Relaxed crystal structures

Mn4IrPt3 (I4/mmm), relaxed in PBE:
{"group": "I4/mmm", "cell": {"a": 5.559, "c": 7.415}, "sites": [["Ir", "2a", 0, 0, 0], ["Pt", "2b", 0, 0, 0.5], ["Pt", "4c", 0, 0.5, 0], ["Mn", "8f", 0.25, 0.25, 0.25]]}
